Relaxed structures from a DFT study of a single Ir adatom at a B step (with a triangular microfacet), with Ti in every second site of its edge, of Ir(111)

They can include metastable forms and reference structures, such as a clean host or a free molecule. Learned potentials proposed many of the starting structures, and made any amorphous part.

A clean slab (Ir94Ti2), relaxed in r2SCAN+rVV10 with the first 48 atoms held:
96
Lattice="10.8442 0 0 0 12.7159 0 0 0 24.9" pbc="T T F"
Ir 0 4.624 2
Ir 2.711 4.624 2
Ir 5.422 4.624 2
Ir 8.133 4.624 2
Ir 1.356 6.936 2.409
Ir 4.067 6.936 2.409
Ir 6.778 6.936 2.409
Ir 9.489 6.936 2.409
Ir 0 9.248 2.817
Ir 2.711 9.248 2.817
Ir 5.422 9.248 2.817
Ir 8.133 9.248 2.817
Ir 1.356 11.56 3.226
Ir 4.067 11.56 3.226
Ir 6.778 11.56 3.226
Ir 9.489 11.56 3.226
Ir 0 1.156 3.635
Ir 2.711 1.156 3.635
Ir 5.422 1.156 3.635
Ir 8.133 1.156 3.635
Ir 1.356 3.468 4.043
Ir 4.067 3.468 4.043
Ir 6.778 3.468 4.043
Ir 9.489 3.468 4.043
Ir 0 5.78 4.452
Ir 2.711 5.78 4.452
Ir 5.422 5.78 4.452
Ir 8.133 5.78 4.452
Ir 1.356 8.092 4.861
Ir 4.067 8.092 4.861
Ir 6.778 8.092 4.861
Ir 9.489 8.092 4.861
Ir 0 10.404 5.27
Ir 2.711 10.404 5.27
Ir 5.422 10.404 5.27
Ir 8.133 10.404 5.27
Ir 1.356 0 5.678
Ir 4.067 0 5.678
Ir 6.778 0 5.678
Ir 9.489 0 5.678
Ir 0 2.312 6.087
Ir 2.711 2.312 6.087
Ir 5.422 2.312 6.087
Ir 8.133 2.312 6.087
Ir 1.356 4.624 6.496
Ir 4.067 4.624 6.496
Ir 6.778 4.624 6.496
Ir 9.489 4.624 6.496
Ir 2.712 6.931 6.883
Ir 5.421 6.931 6.883
Ir 8.134 6.931 6.883
Ir 10.843 6.931 6.883
Ir 4.067 9.235 7.302
Ir 9.489 9.235 7.302
Ir 1.356 9.252 7.267
Ir 6.778 9.252 7.267
Ir 2.712 11.555 7.688
Ir 5.421 11.555 7.688
Ir 8.134 11.555 7.688
Ir 10.843 11.555 7.688
Ir 1.356 1.141 8.104
Ir 4.067 1.149 8.114
Ir 6.778 1.141 8.104
Ir 9.489 1.149 8.114
Ir 2.715 3.446 8.501
Ir 5.418 3.446 8.501
Ir 8.137 3.446 8.501
Ir 10.84 3.446 8.501
Ir 1.356 5.779 8.926
Ir 6.778 5.779 8.926
Ir 4.067 5.808 8.995
Ir 9.489 5.808 8.995
Ir 0.001 8.142 9.43
Ir 2.71 8.142 9.43
Ir 5.423 8.142 9.43
Ir 8.132 8.142 9.43
Ir 1.356 10.44 9.704
Ir 4.067 10.421 9.705
Ir 6.778 10.44 9.704
Ir 9.489 10.421 9.705
Ir 0.001 0.004 10.109
Ir 2.71 0.004 10.109
Ir 5.423 0.004 10.109
Ir 8.133 0.004 10.109
Ir 1.356 2.263 10.514
Ir 4.067 2.324 10.514
Ir 6.778 2.263 10.514
Ir 9.489 2.324 10.514
Ir 0.025 4.573 10.914
Ir 2.686 4.573 10.914
Ir 5.447 4.573 10.914
Ir 8.108 4.573 10.914
Ir 1.356 6.808 11.258
Ti 4.067 6.846 11.294
Ir 6.778 6.808 11.258
Ti 9.489 6.846 11.294

A clean slab (Ir94Ti2), relaxed in PBEsol with the first 48 atoms held:
96
Lattice="10.834 0 0 0 12.704 0 0 0 24.8766" pbc="T T F"
Ir 0 4.62 1.998
Ir 2.708 4.62 1.998
Ir 5.417 4.62 1.998
Ir 8.125 4.62 1.998
Ir 1.354 6.929 2.406
Ir 4.063 6.929 2.406
Ir 6.771 6.929 2.406
Ir 9.48 6.929 2.406
Ir 0 9.239 2.815
Ir 2.708 9.239 2.815
Ir 5.417 9.239 2.815
Ir 8.125 9.239 2.815
Ir 1.354 11.549 3.223
Ir 4.063 11.549 3.223
Ir 6.771 11.549 3.223
Ir 9.48 11.549 3.223
Ir 0 1.155 3.631
Ir 2.708 1.155 3.631
Ir 5.417 1.155 3.631
Ir 8.125 1.155 3.631
Ir 1.354 3.465 4.04
Ir 4.063 3.465 4.04
Ir 6.771 3.465 4.04
Ir 9.48 3.465 4.04
Ir 0 5.775 4.448
Ir 2.708 5.775 4.448
Ir 5.417 5.775 4.448
Ir 8.125 5.775 4.448
Ir 1.354 8.084 4.856
Ir 4.063 8.084 4.856
Ir 6.771 8.084 4.856
Ir 9.48 8.084 4.856
Ir 0 10.394 5.265
Ir 2.708 10.394 5.265
Ir 5.417 10.394 5.265
Ir 8.125 10.394 5.265
Ir 1.354 0 5.673
Ir 4.063 0 5.673
Ir 6.771 0 5.673
Ir 9.48 0 5.673
Ir 0 2.31 6.081
Ir 2.708 2.31 6.081
Ir 5.417 2.31 6.081
Ir 8.125 2.31 6.081
Ir 1.354 4.62 6.49
Ir 4.063 4.62 6.49
Ir 6.771 4.62 6.49
Ir 9.48 4.62 6.49
Ir 2.71 6.926 6.878
Ir 5.415 6.926 6.878
Ir 8.127 6.926 6.878
Ir 10.832 6.926 6.878
Ir 1.354 9.244 7.263
Ir 4.063 9.228 7.296
Ir 6.771 9.244 7.263
Ir 9.48 9.228 7.296
Ir -0.001 11.545 7.681
Ir 2.71 11.545 7.681
Ir 5.416 11.545 7.681
Ir 8.127 11.545 7.681
Ir 1.354 1.142 8.096
Ir 4.063 1.148 8.105
Ir 6.771 1.142 8.096
Ir 9.48 1.148 8.105
Ir 2.712 3.444 8.492
Ir 5.413 3.444 8.492
Ir 8.129 3.444 8.492
Ir 10.83 3.444 8.492
Ir 1.354 5.772 8.914
Ir 6.771 5.772 8.914
Ir 4.063 5.801 8.982
Ir 9.48 5.801 8.982
Ir 0.001 8.132 9.416
Ir 2.707 8.132 9.416
Ir 5.418 8.132 9.416
Ir 8.124 8.132 9.416
Ir 1.354 10.43 9.693
Ir 4.063 10.414 9.695
Ir 6.771 10.43 9.693
Ir 9.48 10.414 9.695
Ir 0.001 0.004 10.097
Ir 2.708 0.004 10.097
Ir 5.418 0.004 10.097
Ir 8.125 0.004 10.097
Ir 1.354 2.264 10.502
Ir 4.063 2.32 10.502
Ir 6.771 2.264 10.502
Ir 9.48 2.32 10.502
Ir 0.022 4.57 10.901
Ir 2.686 4.57 10.901
Ir 5.439 4.57 10.901
Ir 8.103 4.57 10.901
Ir 1.354 6.8 11.245
Ir 6.771 6.8 11.245
Ti 4.063 6.835 11.287
Ti 9.48 6.835 11.287

A clean slab (Ir94Ti2), relaxed in RPBE with the first 48 atoms held:
96
Lattice="10.9924 0 0 0 12.8898 0 0 0 25.2404" pbc="T T F"
Ir 0 4.687 2.027
Ir 2.748 4.687 2.027
Ir 5.496 4.687 2.027
Ir 8.244 4.687 2.027
Ir 1.374 7.031 2.442
Ir 4.122 7.031 2.442
Ir 6.87 7.031 2.442
Ir 9.618 7.031 2.442
Ir 0 9.374 2.856
Ir 2.748 9.374 2.856
Ir 5.496 9.374 2.856
Ir 8.244 9.374 2.856
Ir 1.374 11.718 3.27
Ir 4.122 11.718 3.27
Ir 6.87 11.718 3.27
Ir 9.618 11.718 3.27
Ir 0 1.172 3.685
Ir 2.748 1.172 3.685
Ir 5.496 1.172 3.685
Ir 8.244 1.172 3.685
Ir 1.374 3.515 4.099
Ir 4.122 3.515 4.099
Ir 6.87 3.515 4.099
Ir 9.618 3.515 4.099
Ir 0 5.859 4.513
Ir 2.748 5.859 4.513
Ir 5.496 5.859 4.513
Ir 8.244 5.859 4.513
Ir 1.374 8.203 4.927
Ir 4.122 8.203 4.927
Ir 6.87 8.203 4.927
Ir 9.618 8.203 4.927
Ir 0 10.546 5.342
Ir 2.748 10.546 5.342
Ir 5.496 10.546 5.342
Ir 8.244 10.546 5.342
Ir 1.374 0 5.756
Ir 4.122 0 5.756
Ir 6.87 0 5.756
Ir 9.618 0 5.756
Ir 0 2.344 6.17
Ir 2.748 2.344 6.17
Ir 5.496 2.344 6.17
Ir 8.244 2.344 6.17
Ir 1.374 4.687 6.585
Ir 4.122 4.687 6.585
Ir 6.87 4.687 6.585
Ir 9.618 4.687 6.585
Ir 2.75 7.025 6.975
Ir 5.495 7.025 6.975
Ir 8.246 7.025 6.975
Ir 10.991 7.025 6.975
Ir 1.374 9.379 7.364
Ir 4.122 9.36 7.4
Ir 6.87 9.379 7.364
Ir 9.618 9.36 7.4
Ir 2.749 11.714 7.789
Ir 5.495 11.714 7.789
Ir 8.246 11.714 7.789
Ir 10.991 11.714 7.789
Ir 1.374 1.159 8.211
Ir 4.122 1.165 8.221
Ir 6.87 1.159 8.211
Ir 9.618 1.165 8.221
Ir 2.752 3.494 8.613
Ir 5.492 3.494 8.613
Ir 8.248 3.494 8.613
Ir 10.989 3.494 8.613
Ir 1.374 5.86 9.045
Ir 6.87 5.86 9.045
Ir 4.122 5.889 9.117
Ir 9.618 5.889 9.117
Ir 0.001 8.255 9.563
Ir 2.747 8.255 9.563
Ir 5.497 8.255 9.563
Ir 8.243 8.255 9.563
Ir 1.374 10.584 9.831
Ir 4.122 10.567 9.832
Ir 6.87 10.584 9.831
Ir 9.618 10.567 9.832
Ir 0.001 0.004 10.243
Ir 2.747 0.004 10.243
Ir 5.497 0.004 10.243
Ir 8.243 0.004 10.243
Ir 1.374 2.292 10.655
Ir 6.87 2.292 10.655
Ir 4.122 2.355 10.654
Ir 9.618 2.355 10.654
Ir 0.025 4.632 11.061
Ir 2.723 4.632 11.061
Ir 5.521 4.632 11.061
Ir 8.22 4.632 11.061
Ir 1.374 6.896 11.414
Ti 4.122 6.931 11.441
Ir 6.87 6.896 11.414
Ti 9.618 6.931 11.441
